Relaxed surfaces of RaGeAg2S4 (I222)

Miller indices refer to the conventional cell with roughly a = 7.0 Å, b = 6.8 Å, c = 8.1 Å. A slab's termination, or an adsorbate's site, needn't be the most stable one. Unless it was free, the lattice is the bulk crystal's, which may come from another functional.

A (001) slab (6 Ag, 3 Ge, 3 Ra and 12 S atoms), relaxed in r2SCAN+rVV10:
24
Lattice="6.7065 0 0 0 7.0742 0 0 0 27.2278" pbc="T T F"
S 5.361 1.272 8.24
S 1.345 5.802 8.24
Ag 3.353 0 8.304
Ge 0 0 9.46
Ra 3.353 3.537 9.591
S 1.246 1.324 10.786
S 5.461 5.75 10.786
Ag 3.353 0 11.266
Ag 0 3.537 11.953
S 4.618 2.228 12.346
S 2.088 4.846 12.346
Ra 0 0 13.614
Ge 3.353 3.537 13.614
S 2.088 2.228 14.881
S 4.618 4.846 14.881
Ag 0 3.537 15.275
Ag 3.353 0 15.962
S 5.461 1.324 16.441
S 1.246 5.75 16.441
Ra 3.353 3.537 17.637
Ge 0 0 17.767
Ag 3.353 0 18.924
S 1.345 1.272 18.988
S 5.361 5.802 18.988

A (100) slab (8 Ag, 4 Ge, 4 Ra and 16 S atoms), relaxed in r2SCAN+rVV10:
32
Lattice="6.7065 0 0 0 8.1626 0 0 0 29.1408" pbc="T T F"
S 5.453 2.733 7.88
S 1.254 5.429 7.88
Ge 0 4.081 9.101
Ra 0 0 9.241
Ag 3.482 2.655 9.294
Ag 3.224 5.507 9.294
S 1.326 2.806 10.431
S 5.38 5.357 10.431
S 4.652 1.25 11.507
S 2.054 6.913 11.507
Ge 3.353 0 12.813
Ag 0.036 1.543 12.768
Ra 3.353 4.081 12.791
Ag 6.67 6.619 12.768
S 2.091 1.291 14.107
S 4.615 6.872 14.107
S 5.444 2.791 15.034
S 1.262 5.372 15.034
Ra 0 0 16.35
Ge 0 4.081 16.328
Ag 3.39 2.538 16.373
Ag 3.317 5.625 16.373
S 1.299 2.832 17.634
S 5.407 5.331 17.634
S 4.679 1.276 18.709
S 2.027 6.887 18.709
Ag 0.129 1.426 19.847
Ag 6.577 6.737 19.847
Ra 3.353 4.081 19.9
Ge 3.353 0 20.04
S 2.099 1.348 21.261
S 4.607 6.815 21.261

A (101) slab (12 Ag, 6 Ge, 6 Ra and 24 S atoms), relaxed in r2SCAN+rVV10 with the first 22 atoms held:
48
Lattice="6.7065 0 0 0 10.8015 0 0 0 31.9578" pbc="T T F"
S 5.435 3.19 12.451
S 2.082 8.591 12.451
Ra 3.353 0.768 13.306
Ra 0 6.168 13.306
S 2.082 3.746 14.16
S 5.435 9.147 14.16
Ag 0 2.663 14.949
Ag 3.353 8.064 14.949
S 1.272 0.266 15.825
S 4.625 5.667 15.825
Ge 3.353 3.852 15.979
Ge 0 9.253 15.979
S 4.625 2.037 16.132
S 1.272 7.438 16.132
Ag 0 5.04 17.009
Ag 3.353 10.441 17.009
S 2.082 3.958 17.797
S 5.435 9.359 17.797
Ra 0 1.535 18.652
Ra 3.353 6.936 18.652
S 5.435 4.514 19.506
S 2.082 9.914 19.506
Ra 6.68 0.053 8.363
S 5.5 3.015 8.768
S 2.066 8.513 8.77
Ag 3.477 2.2 9.808
Ag 0.2 7.28 9.776
S 1.32 4.974 10.487
Ge 0.017 3.201 10.618
Ge 3.332 8.487 10.59
S 4.61 10.336 10.559
S 1.381 1.41 10.743
S 4.699 6.756 10.683
Ag 3.519 4.532 11.541
Ag 6.626 9.575 11.784
Ag 3.273 3.53 20.174
Ag 0.165 8.572 20.417
S 4.734 0.893 21.214
S 1.346 6.349 21.274
Ge 3.37 9.903 21.339
S 1.257 2.769 21.399
Ge 6.685 4.618 21.368
S 4.674 8.131 21.471
Ag 0.124 0.103 22.15
Ag 3.553 5.824 22.182
S 5.42 4.592 23.188
S 2.147 10.089 23.19
Ra 3.326 2.25 23.595
